Relaxed structures from a DFT study of Al(C2H5)F2 adsorbed on Al/Ir-terminated IrAl(110)

They can include metastable forms and reference structures, such as a clean host or a free molecule. Learned potentials proposed many of the starting structures, and made any amorphous part.

A slab (Al33C2F2H5Ir32), relaxed in rev-vdW-DF2 with the first 32 atoms held:
74
Lattice="10.4141 0 0 -3.4714 9.8185 0 0 0 25" pbc="T T F"
Ir 0.868 1.227 6
Al 3.471 1.227 6
Ir 6.075 1.227 6
Al 8.678 1.227 6
Al 0 3.682 6
Ir 2.603 3.682 6
Al 5.207 3.682 6
Ir 7.81 3.682 6
Ir -0.868 6.136 6
Al 1.736 6.136 6
Ir 4.339 6.136 6
Al 6.943 6.136 6
Al -1.736 8.591 6
Ir 0.868 8.591 6
Al 3.471 8.591 6
Ir 6.075 8.591 6
Al 0 0 8.126
Ir 2.603 0 8.126
Al 5.207 0 8.126
Ir 7.81 0 8.126
Ir -0.868 2.455 8.126
Al 1.736 2.455 8.126
Ir 4.339 2.455 8.126
Al 6.943 2.455 8.126
Al -1.736 4.909 8.126
Ir 0.868 4.909 8.126
Al 3.471 4.909 8.126
Ir 6.075 4.909 8.126
Ir -2.603 7.364 8.126
Al 0 7.364 8.126
Ir 2.603 7.364 8.126
Al 5.207 7.364 8.126
Ir 0.879 1.219 10.197
Ir 6.029 1.249 10.241
Ir 2.64 3.655 10.222
Ir 7.803 3.684 10.194
Ir -0.87 6.136 10.196
Al 1.733 6.139 10.248
Ir 4.348 6.131 10.188
Ir 0.858 8.606 10.211
Ir 6.076 8.59 10.193
Al 3.479 1.229 10.333
Al 8.679 1.232 10.251
Al -0.001 3.681 10.269
Al 5.21 3.683 10.308
Al 6.949 6.146 10.26
Al -1.742 8.579 10.254
Al 3.468 8.599 10.273
Ir 2.593 0.002 12.331
Ir 7.843 0.023 12.257
Ir 9.528 2.448 12.267
Ir 0.87 4.929 12.258
Ir 6.11 4.954 12.271
Ir 2.603 7.336 12.252
Ir -2.598 7.376 12.272
Al 1.673 2.469 12.447
Ir 4.327 2.517 12.54
Al 6.948 2.456 12.458
Al -1.712 4.916 12.521
Al 3.473 4.94 12.457
Al 0.004 7.386 12.531
Al 5.205 7.391 12.511
Al 0.018 0.013 12.565
Al 1.838 9.734 12.692
Al 3.47 0.897 14.428
F 1.554 9.809 14.592
C 4.55 3.007 14.735
H 5.506 3.551 14.71
H 3.486 4.91 14.96
H 2.477 3.507 15.349
H 4.809 2.177 15.428
C 3.502 3.9 15.407
F 2.679 0.975 15.892
H 3.745 4.03 16.475

A slab (Al33C2F2H5Ir32), relaxed in rev-vdW-DF2 with the first 32 atoms held:
74
Lattice="10.4141 0 0 -3.4714 9.8185 0 0 0 25" pbc="T T F"
Ir 0.868 1.227 6
Al 3.471 1.227 6
Ir 6.075 1.227 6
Al 8.678 1.227 6
Al 0 3.682 6
Ir 2.603 3.682 6
Al 5.207 3.682 6
Ir 7.81 3.682 6
Ir -0.868 6.136 6
Al 1.736 6.136 6
Ir 4.339 6.136 6
Al 6.943 6.136 6
Al -1.736 8.591 6
Ir 0.868 8.591 6
Al 3.471 8.591 6
Ir 6.075 8.591 6
Al 0 0 8.126
Ir 2.603 0 8.126
Al 5.207 0 8.126
Ir 7.81 0 8.126
Ir -0.868 2.455 8.126
Al 1.736 2.455 8.126
Ir 4.339 2.455 8.126
Al 6.943 2.455 8.126
Al -1.736 4.909 8.126
Ir 0.868 4.909 8.126
Al 3.471 4.909 8.126
Ir 6.075 4.909 8.126
Ir -2.603 7.364 8.126
Al 0 7.364 8.126
Ir 2.603 7.364 8.126
Al 5.207 7.364 8.126
Ir 0.884 1.216 10.191
Ir 6.077 1.228 10.204
Ir 2.603 3.683 10.196
Ir 7.811 3.682 10.198
Ir -0.869 6.134 10.203
Ir 4.339 6.136 10.19
Ir 0.856 8.6 10.206
Ir 6.074 8.591 10.195
Al 3.488 1.23 10.279
Al 8.685 1.23 10.263
Al 0 3.676 10.265
Al 5.212 3.686 10.267
Al 1.723 6.144 10.27
Al 6.941 6.131 10.266
Al -1.732 8.574 10.279
Al 3.46 8.6 10.272
Ir 7.817 0.014 12.268
Ir -0.863 2.45 12.268
Ir 4.356 2.472 12.266
Ir 0.858 4.903 12.27
Ir 6.069 4.914 12.276
Ir 7.8 7.34 12.266
Ir 2.584 7.374 12.253
Ir -0.861 9.815 12.316
Al 0.023 0.008 12.501
Al 1.734 2.433 12.506
Al 6.952 2.464 12.519
Al 3.465 4.92 12.497
Al 8.675 4.897 12.52
Al 5.193 7.367 12.495
Al 5.245 0.016 12.778
Al -0.006 7.326 12.791
F -0.077 7.625 14.671
Al -0.311 9.44 14.708
F 1.485 9.805 14.651
H 1.327 2.085 15.514
H 2.968 2.405 16.105
C 2.329 0.312 16.339
C 2.054 1.823 16.303
H -2.078 9.575 16.524
H 3 0.066 17.181
H 1.634 2.19 17.253

A slab (Al33C2F2H5Ir32), relaxed in rev-vdW-DF2 with the first 32 atoms held:
74
Lattice="10.4141 0 0 -3.4714 9.8185 0 0 0 25" pbc="T T F"
Ir 0.868 1.227 6
Al 3.471 1.227 6
Ir 6.075 1.227 6
Al 8.678 1.227 6
Al 0 3.682 6
Ir 2.603 3.682 6
Al 5.207 3.682 6
Ir 7.81 3.682 6
Ir -0.868 6.136 6
Al 1.736 6.136 6
Ir 4.339 6.136 6
Al 6.943 6.136 6
Al -1.736 8.591 6
Ir 0.868 8.591 6
Al 3.471 8.591 6
Ir 6.075 8.591 6
Al 0 0 8.126
Ir 2.603 0 8.126
Al 5.207 0 8.126
Ir 7.81 0 8.126
Ir -0.868 2.455 8.126
Al 1.736 2.455 8.126
Ir 4.339 2.455 8.126
Al 6.943 2.455 8.126
Al -1.736 4.909 8.126
Ir 0.868 4.909 8.126
Al 3.471 4.909 8.126
Ir 6.075 4.909 8.126
Ir -2.603 7.364 8.126
Al 0 7.364 8.126
Ir 2.603 7.364 8.126
Al 5.207 7.364 8.126
Ir 0.884 1.216 10.191
Ir 6.077 1.229 10.204
Ir 2.603 3.683 10.195
Ir 7.811 3.682 10.198
Ir -0.869 6.134 10.204
Ir 4.339 6.136 10.19
Ir 0.855 8.6 10.206
Ir 6.074 8.591 10.195
Al 3.488 1.23 10.279
Al 8.685 1.229 10.264
Al 0 3.675 10.265
Al 5.212 3.686 10.267
Al 1.723 6.144 10.271
Al 6.941 6.13 10.266
Al -1.732 8.574 10.279
Al 3.46 8.6 10.271
Ir 7.816 0.013 12.269
Ir -0.863 2.45 12.268
Ir 4.356 2.472 12.266
Ir 0.858 4.903 12.269
Ir 6.069 4.914 12.276
Ir 7.8 7.34 12.265
Ir 2.584 7.375 12.253
Ir -0.862 9.815 12.315
Al 0.021 0.008 12.5
Al 1.734 2.432 12.506
Al 6.952 2.463 12.519
Al 3.465 4.92 12.497
Al 8.674 4.897 12.519
Al 5.193 7.366 12.495
Al 5.243 0.016 12.782
Al -0.006 7.325 12.789
F -0.077 7.621 14.669
Al -0.318 9.435 14.708
F 1.477 9.805 14.656
H 1.215 2.008 15.501
H 2.839 2.407 16.093
C 2.298 0.288 16.335
C 1.952 1.784 16.292
H -2.082 9.509 16.523
H 2.98 0.076 17.179
H 1.514 2.135 17.24

A slab (Al33C2F2H5Ir32), relaxed in rev-vdW-DF2 with the first 32 atoms held:
74
Lattice="10.4141 0 0 -3.4714 9.8185 0 0 0 25" pbc="T T F"
Ir 0.868 1.227 6
Al 3.471 1.227 6
Ir 6.075 1.227 6
Al 8.678 1.227 6
Al 0 3.682 6
Ir 2.603 3.682 6
Al 5.207 3.682 6
Ir 7.81 3.682 6
Ir -0.868 6.136 6
Al 1.736 6.136 6
Ir 4.339 6.136 6
Al 6.943 6.136 6
Al -1.736 8.591 6
Ir 0.868 8.591 6
Al 3.471 8.591 6
Ir 6.075 8.591 6
Al 0 0 8.126
Ir 2.603 0 8.126
Al 5.207 0 8.126
Ir 7.81 0 8.126
Ir -0.868 2.455 8.126
Al 1.736 2.455 8.126
Ir 4.339 2.455 8.126
Al 6.943 2.455 8.126
Al -1.736 4.909 8.126
Ir 0.868 4.909 8.126
Al 3.471 4.909 8.126
Ir 6.075 4.909 8.126
Ir -2.603 7.364 8.126
Al 0 7.364 8.126
Ir 2.603 7.364 8.126
Al 5.207 7.364 8.126
Ir 0.866 1.227 10.196
Al 3.468 1.229 10.248
Ir 6.084 1.221 10.188
Ir 2.594 3.696 10.211
Ir 7.811 3.68 10.193
Ir -0.857 6.128 10.197
Ir 4.293 6.158 10.241
Ir 0.905 8.564 10.223
Ir 6.067 8.594 10.194
Al 8.685 1.237 10.26
Al -0.007 3.67 10.255
Al 5.203 3.689 10.274
Al 1.743 6.138 10.333
Al 6.944 6.141 10.251
Al -1.736 8.59 10.27
Al 3.475 8.592 10.308
Ir 2.607 0.02 12.258
Ir 7.846 0.045 12.271
Ir 4.338 2.426 12.251
Ir -0.864 2.465 12.272
Ir 0.858 4.912 12.331
Ir 6.108 4.932 12.257
Ir 7.792 7.357 12.267
Al -0.063 7.378 12.447
Al 0.024 0.006 12.521
Al 5.21 0.03 12.457
Al 1.739 2.477 12.531
Al 6.94 2.482 12.511
Ir 2.592 7.423 12.539
Al 5.212 7.366 12.458
Al -1.717 4.921 12.565
Al 3.574 4.824 12.691
Al 1.736 5.806 14.431
F 3.289 4.894 14.591
C 2.809 7.905 14.738
H 3.769 8.44 14.717
H 1.756 9.815 14.966
H 3.062 7.074 15.432
H 0.74 8.415 15.352
C 1.767 8.803 15.411
F 0.94 5.877 15.893
H 2.01 8.928 16.479

A slab (Al33C2F2H5Ir32), relaxed in rev-vdW-DF2 with the first 32 atoms held:
74
Lattice="10.4141 0 0 -3.4714 9.8185 0 0 0 25" pbc="T T F"
Ir 0.868 1.227 6
Al 3.471 1.227 6
Ir 6.075 1.227 6
Al 8.678 1.227 6
Al 0 3.682 6
Ir 2.603 3.682 6
Al 5.207 3.682 6
Ir 7.81 3.682 6
Ir -0.868 6.136 6
Al 1.736 6.136 6
Ir 4.339 6.136 6
Al 6.943 6.136 6
Al -1.736 8.591 6
Ir 0.868 8.591 6
Al 3.471 8.591 6
Ir 6.075 8.591 6
Al 0 0 8.126
Ir 2.603 0 8.126
Al 5.207 0 8.126
Ir 7.81 0 8.126
Ir -0.868 2.455 8.126
Al 1.736 2.455 8.126
Ir 4.339 2.455 8.126
Al 6.943 2.455 8.126
Al -1.736 4.909 8.126
Ir 0.868 4.909 8.126
Al 3.471 4.909 8.126
Ir 6.075 4.909 8.126
Ir -2.603 7.364 8.126
Al 0 7.364 8.126
Ir 2.603 7.364 8.126
Al 5.207 7.364 8.126
Ir 0.87 1.228 10.204
Ir 6.091 1.215 10.191
Ir 2.604 3.682 10.198
Ir 7.811 3.682 10.195
Ir -0.868 6.136 10.19
Ir 4.339 6.134 10.204
Ir 0.868 8.591 10.195
Ir 6.062 8.6 10.208
Al 3.478 1.23 10.264
Al 8.695 1.229 10.28
Al 0.005 3.686 10.266
Al 5.207 3.675 10.264
Al 1.734 6.131 10.266
Al 6.93 6.144 10.27
Al -1.747 8.601 10.27
Al 3.475 8.575 10.28
Ir 2.609 0.013 12.268
Ir -0.849 2.473 12.266
Ir 4.343 2.452 12.267
Ir 0.862 4.914 12.275
Ir 6.064 4.9 12.268
Ir 2.593 7.34 12.266
Ir 7.794 7.375 12.251
Ir 4.343 9.816 12.321
Al 5.228 0.009 12.503
Al 6.941 2.433 12.503
Al 1.746 2.464 12.52
Al 3.466 4.897 12.52
Al 8.672 4.92 12.495
Al -0.013 7.367 12.495
Al 0.036 0.018 12.78
Al 5.202 7.324 12.784
F 5.144 7.611 14.656
Al 4.894 9.429 14.712
F 6.691 9.797 14.653
C 7.562 0.186 16.397
H 7.511 1.289 16.399
H 3.042 9.659 16.418
H 9.363 0.036 17.647
C 4.851 9.497 17.635
H 4.885 8.398 17.668
H 7.851 0.017 18.571
